Relaxed point defects in Mg3Nb6O11 (P-3m1)

Each is one defect in a periodic cell, named by the atoms that it adds and removes. Nearby atoms may have rearranged, and its site needn't be the most stable one. Unless it was free, the lattice is the bulk crystal's, which may come from another functional.

Nb in place of one O atom (Mg9Nb19O32, charge -1), loosely relaxed in r2SCAN:
60
Lattice="6.049 0 -7.4665 -3.0245 5.2386 -7.4665 3.0245 5.2386 7.4665" pbc="T T T"
Mg 2.996 5.233 -11.199
O 3.016 6.857 -9.982
O 1.475 4.364 -9.94
O 4.417 4.415 -9.939
Nb 3.052 3.629 -8.568
Nb 1.593 6.08 -8.617
Nb 4.402 6.051 -8.618
O 4.568 2.645 -7.476
O 6.043 5.235 -7.47
O 4.515 7.875 -7.502
O 1.592 2.583 -7.341
Nb 3.007 6.841 -6.372
Nb 6.068 1.62 -6.325
Nb 4.42 4.469 -6.296
Nb 4.672 9.716 -6.349
Nb -1.622 4.452 -6.237
Nb 1.619 4.457 -6.234
O 3.025 8.738 -5.323
O 6.053 3.501 -5.108
O 4.616 0.827 -4.992
O -0.003 3.487 -5.042
O 3.069 3.597 -4.957
O 4.432 6.109 -4.98
O 5.979 8.82 -4.962
O -1.593 6.07 -4.946
O 1.601 6.102 -4.94
Mg 3.024 1.755 -4.306
Mg -0.014 6.996 -4.267
Mg 6.062 6.977 -4.284
Mg 3.033 5.263 -3.73
Mg 3.039 8.687 -3.507
Mg 6.053 3.492 -3.161
Mg -0.008 3.492 -3.11
O 0.017 1.616 -2.514
O 7.678 4.417 -2.486
O 1.595 4.458 -2.478
O 4.454 4.458 -2.484
O 1.554 9.597 -2.48
O 3.017 1.784 -2.357
O 3.02 7.012 -2.437
O 0.001 6.999 -2.32
O 6.055 7.004 -2.326
Nb 3.015 3.646 -1.156
Nb 7.708 6.063 -1.152
Nb 1.427 0.838 -1.133
Nb 1.61 6.038 -1.126
Nb 4.439 6.045 -1.144
Nb -0.026 8.867 -1.123
Nb 3.022 8.928 -0.964
O 1.543 2.636 -0.011
O 4.499 2.634 -0.033
O 6.056 5.247 -0.032
O 1.427 7.817 0.117
Nb 4.414 4.435 1.11
Nb 1.615 4.423 1.162
Nb 3.023 6.843 1.195
O 3.047 3.593 2.467
O 1.594 6.028 2.498
O 4.469 6.015 2.49
Mg 3.045 5.222 3.737

Nb in place of one O atom (Mg9Nb19O32, charge -3), loosely relaxed in r2SCAN:
60
Lattice="6.049 0 -7.4665 -3.0245 5.2386 -7.4665 3.0245 5.2386 7.4665" pbc="T T T"
Mg 2.979 5.245 -11.184
O 2.979 6.871 -9.959
O 1.494 4.3 -9.946
O 4.415 4.416 -9.932
Nb 3.049 3.618 -8.569
Nb 1.513 6.021 -8.576
Nb 4.366 6.059 -8.619
O 4.593 2.654 -7.481
O 6.026 5.247 -7.475
O 4.491 7.885 -7.506
O 1.689 2.547 -7.355
Nb 2.984 6.851 -6.367
Nb 4.694 9.724 -6.354
Nb 6.09 1.631 -6.316
Nb 1.553 4.465 -6.251
Nb 4.401 4.477 -6.303
Nb -1.562 4.463 -6.249
O 3.031 8.766 -5.33
O 6.051 3.524 -5.102
O 4.613 0.843 -4.994
O -0.006 3.496 -5.005
O 4.434 6.124 -4.987
O 3.061 3.618 -4.944
O -1.632 6.094 -4.893
O 1.629 6.127 -4.897
O 5.983 8.847 -4.942
Mg 3.024 1.777 -4.312
Mg -0.016 6.992 -4.291
Mg 6.066 6.998 -4.299
Mg 3.032 5.252 -3.733
Mg 3.033 8.673 -3.521
Mg 6.055 3.489 -3.153
Mg -0.006 3.491 -3.081
O 0.045 1.627 -2.498
O 1.6 4.443 -2.48
O 4.452 4.443 -2.497
O 7.685 4.422 -2.493
O 3.028 6.974 -2.49
O 1.531 9.542 -2.496
O 3.016 1.762 -2.363
O -0.018 6.981 -2.333
O 6.077 6.986 -2.342
Nb 7.741 6.068 -1.153
Nb 1.5 0.784 -1.096
Nb 3.016 3.637 -1.144
Nb 1.611 6.037 -1.128
Nb 4.443 6.04 -1.149
Nb -0.019 8.854 -1.126
Nb 3.016 8.764 -0.992
O 1.514 2.681 -0.007
O 4.53 2.679 -0.035
O 6.075 5.255 -0.041
O 1.325 7.782 0.118
Nb 4.407 4.459 1.1
Nb 1.628 4.447 1.155
Nb 3.024 6.903 1.163
O 3.05 3.601 2.471
O 4.476 6.042 2.486
O 1.601 6.055 2.501
Mg 3.061 5.246 3.736

Nb in place of one O atom (Mg9Nb19O32, charge +4, atomic moments summing to 0.9 μB), loosely relaxed in r2SCAN:
60
Lattice="6.049 0 -7.4665 -3.0245 5.2386 -7.4665 3.0245 5.2386 7.4665" pbc="T T T"
Mg 3.018 5.385 -11.238
O 1.607 4.399 -9.988
O 4.425 4.386 -9.972
O 3.039 6.882 -9.863
Nb 2.987 3.566 -8.679
Nb 1.605 5.963 -8.652
Nb 4.47 5.96 -8.672
O 4.465 7.907 -7.569
O 4.509 2.61 -7.539
O 0.005 5.271 -7.49
Nb 6.06 1.722 -6.378
Nb 4.467 4.353 -6.352
Nb 4.639 9.773 -6.351
Nb 1.608 4.398 -6.332
Nb -1.601 4.529 -6.35
Nb 3.049 6.823 -6.326
O -0.049 3.485 -5.176
O 3.07 8.717 -5.199
O 4.618 0.901 -5.088
O -1.616 6.145 -5.06
O 1.6 6.063 -5.064
O 6.037 9.052 -5.054
O 3.002 3.619 -5.02
O 4.538 5.992 -4.974
Mg 6.068 7.313 -4.514
Mg 3.039 1.782 -4.312
Mg -0.014 7.013 -4.313
Nb 6.047 4.819 -3.835
Mg 2.908 5.227 -3.767
Mg 0.001 3.492 -3.218
Mg 3.019 8.716 -3.232
O 6.048 6.688 -2.667
O 0.02 1.62 -2.547
O 4.51 4.315 -2.483
O 7.594 4.324 -2.487
O 1.584 4.418 -2.465
O 3 6.848 -2.507
O 1.441 9.653 -2.486
O 3.043 1.757 -2.344
O 0.002 6.986 -2.338
Mg 6.066 3.371 -1.445
Nb 1.425 0.833 -1.213
Nb 2.982 3.596 -1.189
Nb 1.588 6.071 -1.18
Nb 4.375 6.083 -1.179
Nb 7.718 6.105 -1.218
Nb 0.06 8.865 -1.164
O 6.039 5.122 -0.193
O 4.658 2.644 -0.115
O 1.54 2.644 -0.047
O 0.003 5.209 -0.029
O 4.503 7.823 -0.029
O 1.464 7.868 0.031
Nb 1.567 4.395 1.122
Nb 4.424 4.427 1.14
Nb 3.006 6.868 1.135
O 3.05 3.612 2.425
O 4.46 6.062 2.399
O 1.52 5.997 2.52
Mg 3.138 5.223 3.692

Nb in place of one O atom (Mg9Nb19O32, charge -2, atomic moments summing to 0.8 μB), loosely relaxed in r2SCAN:
60
Lattice="6.049 0 -7.4665 -3.0245 5.2386 -7.4665 3.0245 5.2386 7.4665" pbc="T T T"
Mg 2.99 5.24 -11.192
O 2.993 6.863 -9.969
O 1.487 4.329 -9.942
O 4.416 4.415 -9.935
Nb 3.049 3.621 -8.568
Nb 1.547 6.05 -8.594
Nb 4.38 6.056 -8.62
O 4.582 2.649 -7.479
O 6.031 5.24 -7.473
O 4.502 7.88 -7.504
O 1.65 2.561 -7.348
Nb 2.997 6.848 -6.368
Nb 4.685 9.719 -6.35
Nb 6.078 1.628 -6.319
Nb 4.408 4.472 -6.298
Nb -1.588 4.457 -6.241
Nb 1.581 4.462 -6.242
O 3.028 8.753 -5.325
O 6.052 3.514 -5.104
O 4.614 0.835 -4.993
O -0.004 3.491 -5.02
O 3.061 3.608 -4.953
O 4.433 6.117 -4.984
O 5.984 8.834 -4.952
O -1.611 6.083 -4.921
O 1.613 6.116 -4.92
Mg 3.023 1.766 -4.312
Mg -0.015 6.998 -4.277
Mg 6.065 6.987 -4.293
Mg 3.03 5.256 -3.733
Mg 3.037 8.682 -3.513
Mg 6.053 3.49 -3.155
Mg -0.007 3.49 -3.093
O 0.036 1.621 -2.504
O 7.682 4.419 -2.489
O 1.597 4.45 -2.479
O 4.452 4.451 -2.491
O 3.023 6.991 -2.464
O 1.541 9.567 -2.487
O 3.017 1.774 -2.364
O -0.011 6.988 -2.327
O 6.068 6.994 -2.336
Nb 3.016 3.64 -1.15
Nb 7.728 6.067 -1.154
Nb 1.471 0.812 -1.113
Nb 1.608 6.037 -1.127
Nb 4.443 6.043 -1.148
Nb -0.021 8.857 -1.125
Nb 3.019 8.833 -0.979
O 1.528 2.66 -0.005
O 4.515 2.659 -0.031
O 6.069 5.25 -0.038
O 1.367 7.796 0.119
Nb 4.413 4.449 1.105
Nb 1.619 4.437 1.16
Nb 3.024 6.88 1.174
O 3.049 3.6 2.469
O 1.6 6.044 2.498
O 4.472 6.031 2.485
Mg 3.053 5.237 3.736

O in place of one Mg atom (Mg8Nb18O34, charge +2), loosely relaxed in r2SCAN:
60
Lattice="6.049 0 -7.4665 -3.0245 5.2386 -7.4665 3.0245 5.2386 7.4665" pbc="T T T"
O 4.296 5.944 -11.668
O 1.58 4.283 -9.885
O 4.607 4.069 -9.792
Nb 4.402 6 -9.788
O 2.831 7.133 -9.775
Nb 3.008 3.562 -8.686
Nb 1.609 5.939 -8.688
O 0.136 4.947 -7.634
O 5.944 5.34 -7.471
O 1.585 2.569 -7.393
O 4.539 2.607 -7.372
O 1.424 7.804 -7.433
O 4.477 7.846 -7.42
Nb 1.694 4.429 -6.361
O -1.275 6.24 -6.406
Nb 4.504 4.486 -6.349
Nb 3.077 6.973 -6.336
Nb 5.938 1.647 -6.09
Nb 4.602 9.673 -6.088
Nb -1.633 4.302 -6.047
O 0.066 3.496 -5.058
O 5.909 3.528 -5.058
O 1.633 6.06 -5.084
O 4.458 0.864 -4.984
O 3.07 3.647 -5.018
O 4.434 6.096 -5.015
O 2.929 8.619 -5.039
O 6.001 8.675 -5.004
Mg -0.025 6.943 -4.595
Mg 2.942 1.802 -4.256
Mg 6.038 6.925 -4.204
Mg 2.998 5.287 -3.726
Mg 0.172 3.301 -3.092
Mg 5.99 3.673 -3.095
Mg 2.941 8.719 -3.059
O 1.59 4.492 -2.458
O 4.364 4.466 -2.432
O 2.993 6.878 -2.379
O -0.008 7.053 -2.389
O 0.013 1.52 -2.32
O 2.908 1.662 -2.283
O 7.644 4.409 -2.318
O 1.363 9.64 -2.296
O 6.043 6.918 -2.238
Nb 2.961 3.613 -1.113
Nb 4.398 6.03 -1.084
Nb 1.559 6.076 -1.097
Nb 1.463 0.801 -0.972
Nb 7.667 6.028 -1.002
Nb -0.039 8.841 -0.981
O 1.274 2.856 -0.188
O 6.016 5.178 0.075
O 1.485 7.862 0.14
Nb 1.539 4.448 1.171
Nb 4.371 4.399 1.194
Nb 3.025 6.844 1.219
O 2.934 3.593 2.482
O 1.59 6.041 2.534
O 4.398 6.018 2.533
Mg 3.002 5.179 3.832

O in place of one Mg atom (Mg8Nb18O34, charge -2), loosely relaxed in r2SCAN:
60
Lattice="6.049 0 -7.4665 -3.0245 5.2386 -7.4665 3.0245 5.2386 7.4665" pbc="T T T"
O 3.026 5.261 -12.498
O 1.516 4.335 -9.84
O 4.554 4.374 -9.842
O 3.004 6.986 -9.847
Nb 3.045 3.633 -8.684
Nb 1.635 6.013 -8.691
Nb 4.393 6.044 -8.69
O 4.584 2.665 -7.489
O 0.011 5.17 -7.49
O 4.479 7.879 -7.484
O 1.549 2.586 -7.433
O 6.058 5.286 -7.435
O 1.467 7.844 -7.437
Nb 3.03 6.848 -6.356
Nb 1.631 4.448 -6.344
Nb 4.407 4.437 -6.345
Nb 6.037 1.669 -6.137
Nb -1.578 4.423 -6.094
Nb 4.619 9.64 -6.096
O 4.145 1.07 -5.377
O -1.139 6.345 -5.377
O 6.069 8.314 -5.332
O 0.046 3.477 -5.071
O 6.037 3.534 -5.078
O 2.987 8.701 -5.074
O 2.999 3.65 -4.997
O 4.414 6.018 -5.002
O 1.66 6.061 -5
Mg 2.878 1.838 -4.254
Mg 6.044 6.807 -4.247
Mg 0.15 7.069 -4.249
Mg 3.025 5.239 -3.726
Mg 0.023 3.452 -3.101
Mg 6.067 3.522 -3.108
Mg 2.983 8.723 -3.104
O 1.615 4.428 -2.455
O 4.431 4.417 -2.453
O 3.031 6.86 -2.455
O 0.002 1.614 -2.37
O 7.668 4.425 -2.369
O 1.4 9.657 -2.37
O 2.954 1.744 -2.314
O 6.084 6.916 -2.311
O 0.035 7.049 -2.306
Nb 3.007 3.61 -1.112
Nb 4.438 6.03 -1.118
Nb 1.626 6.057 -1.117
Nb 1.399 0.794 -1.024
Nb 7.677 6.04 -1.023
Nb -0.003 8.863 -1.011
O 1.444 2.688 -0.029
O 6.027 5.143 -0.025
O 1.599 7.884 -0.023
Nb 1.625 4.439 1.176
Nb 4.418 4.436 1.171
Nb 3.029 6.859 1.167
O 3.048 3.656 2.519
O 1.64 6.013 2.515
O 4.381 6.053 2.517
Mg 3.023 5.237 3.812

O in place of one Mg atom (Mg8Nb18O34, charge -1, atomic moments summing to 0.9 μB), loosely relaxed in r2SCAN:
60
Lattice="6.049 0 -7.4665 -3.0245 5.2386 -7.4665 3.0245 5.2386 7.4665" pbc="T T T"
O 3.023 5.259 -12.464
O 1.519 4.334 -9.848
O 4.563 4.381 -9.836
O 3.005 6.992 -9.846
Nb 3.047 3.633 -8.692
Nb 1.635 6.013 -8.702
Nb 4.404 6.059 -8.703
O 4.583 2.651 -7.485
O 0.005 5.168 -7.484
O 4.477 7.89 -7.467
O 1.552 2.588 -7.44
O 1.467 7.842 -7.437
Nb 3.026 6.845 -6.357
Nb 1.633 4.444 -6.349
Nb 4.417 4.429 -6.348
Nb 6.051 1.653 -6.139
Nb -1.554 4.45 -6.062
Nb 4.579 9.632 -6.025
O 4.139 1.051 -5.392
O 6.066 8.329 -5.385
O -1.134 6.342 -5.348
O 0.035 3.494 -5.067
O 6.045 3.505 -5.097
O 2.985 8.701 -5.059
O 3.007 3.645 -5.008
O 4.422 6.017 -5.014
O 1.665 6.057 -5.006
Mg 2.874 1.838 -4.257
Mg 6.045 6.822 -4.267
Mg 0.172 7.083 -4.247
Mg 3.03 5.235 -3.73
Mg 0.033 3.448 -3.088
Mg 6.064 3.524 -3.119
Mg 2.971 8.721 -3.076
O 1.619 4.429 -2.454
O 4.431 4.415 -2.454
O 3.032 6.856 -2.458
O -0.003 1.604 -2.366
O 7.665 4.424 -2.373
O 1.383 9.651 -2.362
O 2.946 1.728 -2.311
O 6.101 6.923 -2.321
O 0.035 7.074 -2.303
Nb 3.008 3.602 -1.12
Nb 4.443 6.034 -1.128
Nb 1.627 6.063 -1.12
Nb 1.392 0.787 -1.018
Nb 7.67 6.029 -1.029
Nb -0.017 8.864 -1.013
O 1.445 2.676 -0.024
O 6.029 5.139 -0.02
O 0.011 5.288 0.028
O 1.59 7.891 -0.017
Nb 1.623 4.44 1.17
Nb 4.413 4.434 1.167
Nb 3.032 6.865 1.159
O 3.044 3.661 2.514
O 1.637 6.02 2.503
O 4.379 6.057 2.51
Mg 3.019 5.241 3.805

O in place of one Nb atom (Mg9Nb17O34, charge +1), loosely relaxed in r2SCAN:
60
Lattice="6.049 0 -7.4665 -3.0245 5.2386 -7.4665 3.0245 5.2386 7.4665" pbc="T T T"
Mg 3.05 5.264 -11.201
O 1.663 4.396 -9.889
O 4.492 4.407 -9.887
O 3.085 6.856 -9.868
Nb 3.097 3.552 -8.599
Nb 1.696 6.011 -8.567
Nb 4.54 6.033 -8.593
O 1.55 2.618 -7.453
O 4.514 2.574 -7.544
O 0.051 5.23 -7.444
O 1.558 7.823 -7.429
O 4.564 7.85 -7.431
O 3.334 5.062 -7.123
Nb 6.002 1.712 -6.329
Nb -1.631 4.471 -6.317
Nb 4.664 9.711 -6.321
Nb 1.589 4.32 -6.161
Nb 3.12 6.943 -6.171
O 6.192 3.42 -5.111
O 0.003 3.556 -5.106
O 2.992 8.703 -5.128
O 4.637 0.838 -4.99
O -1.617 6.079 -5.017
O 1.602 6.062 -5.013
O 6.065 8.874 -5.002
O 2.778 3.553 -4.901
O 4.369 6.287 -4.911
Mg 3.037 1.73 -4.26
Mg -0.035 7.015 -4.324
Mg 6.066 7.014 -4.314
Mg 3.128 5.184 -3.75
Mg 6.078 3.462 -3.198
Mg 0.064 3.476 -3.13
Mg 3.068 8.72 -3.135
O 0.035 1.618 -2.476
O 7.673 4.389 -2.466
O 3.062 6.873 -2.464
O 1.449 9.637 -2.454
O 1.653 4.407 -2.445
O 4.493 4.395 -2.443
O 3.171 1.659 -2.276
O -0.068 6.936 -2.342
O 6.063 7.098 -2.33
Nb 1.658 6.043 -1.162
Nb 4.449 6.034 -1.154
Nb 7.686 6.033 -1.162
Nb 1.424 0.798 -1.138
Nb 3.056 3.6 -1.122
Nb 0.017 8.854 -1.144
O 0.036 5.303 -0.059
O 1.526 2.618 -0.016
O 6.056 5.226 0.002
O 1.537 7.88 0
Nb 1.537 4.449 1.148
Nb 3.02 6.855 1.143
Nb 4.407 4.442 1.152
O 3.021 3.616 2.448
O 1.604 6.071 2.464
O 4.447 6.059 2.46
Mg 3.031 5.22 3.728

O in place of one Nb atom (Mg9Nb17O34, charge -1), loosely relaxed in r2SCAN:
60
Lattice="6.049 0 -7.4665 -3.0245 5.2386 -7.4665 3.0245 5.2386 7.4665" pbc="T T T"
Mg 3.053 5.25 -11.182
O 1.646 4.406 -9.888
O 4.483 4.401 -9.862
O 3.058 6.85 -9.874
Nb 1.635 6.044 -8.609
Nb 3.1 3.605 -8.52
Nb 4.496 5.996 -8.525
O 4.514 2.51 -7.525
O 0.027 5.243 -7.457
O 1.541 2.642 -7.448
O 1.53 7.838 -7.449
O 4.541 7.838 -7.448
O 3.731 4.832 -6.859
Nb 6.005 1.7 -6.324
Nb -1.622 4.473 -6.324
Nb 4.659 9.684 -6.331
Nb 1.679 4.397 -6.226
Nb 3.099 6.839 -6.234
O 2.985 8.713 -5.167
O 6.24 3.391 -5.085
O -0.002 3.559 -5.15
O 4.629 0.819 -4.99
O -1.615 6.062 -5
O 1.582 6.081 -5.018
O 6.069 8.871 -4.998
O 2.762 3.563 -4.854
O 4.366 6.319 -4.867
Mg 3.023 1.749 -4.303
Mg -0.044 7.018 -4.307
Mg 6.053 7.017 -4.289
Mg 3.146 5.19 -3.764
Mg 6.072 3.45 -3.187
Mg 0.063 3.492 -3.181
Mg 3.077 8.718 -3.192
O 0.015 1.629 -2.492
O 7.667 4.383 -2.485
O 3.057 6.897 -2.47
O 1.447 9.636 -2.466
O 1.627 4.436 -2.45
O 4.492 4.404 -2.442
O 3.072 1.721 -2.337
O -0.075 6.95 -2.338
O 6.054 7.091 -2.317
Nb 1.411 0.81 -1.155
Nb 7.675 6.026 -1.171
Nb 1.663 6.062 -1.166
Nb 4.436 6.052 -1.151
Nb 0.007 8.848 -1.151
Nb 3.031 3.627 -1.137
O 0.089 5.327 -0.053
O 1.512 2.627 -0.023
O 6.049 5.224 -0.004
O 1.533 7.89 -0.001
Nb 4.404 4.429 1.142
Nb 1.542 4.459 1.144
Nb 3.023 6.862 1.139
O 3.024 3.616 2.453
O 1.602 6.084 2.469
O 4.442 6.051 2.457
Mg 3.028 5.222 3.721
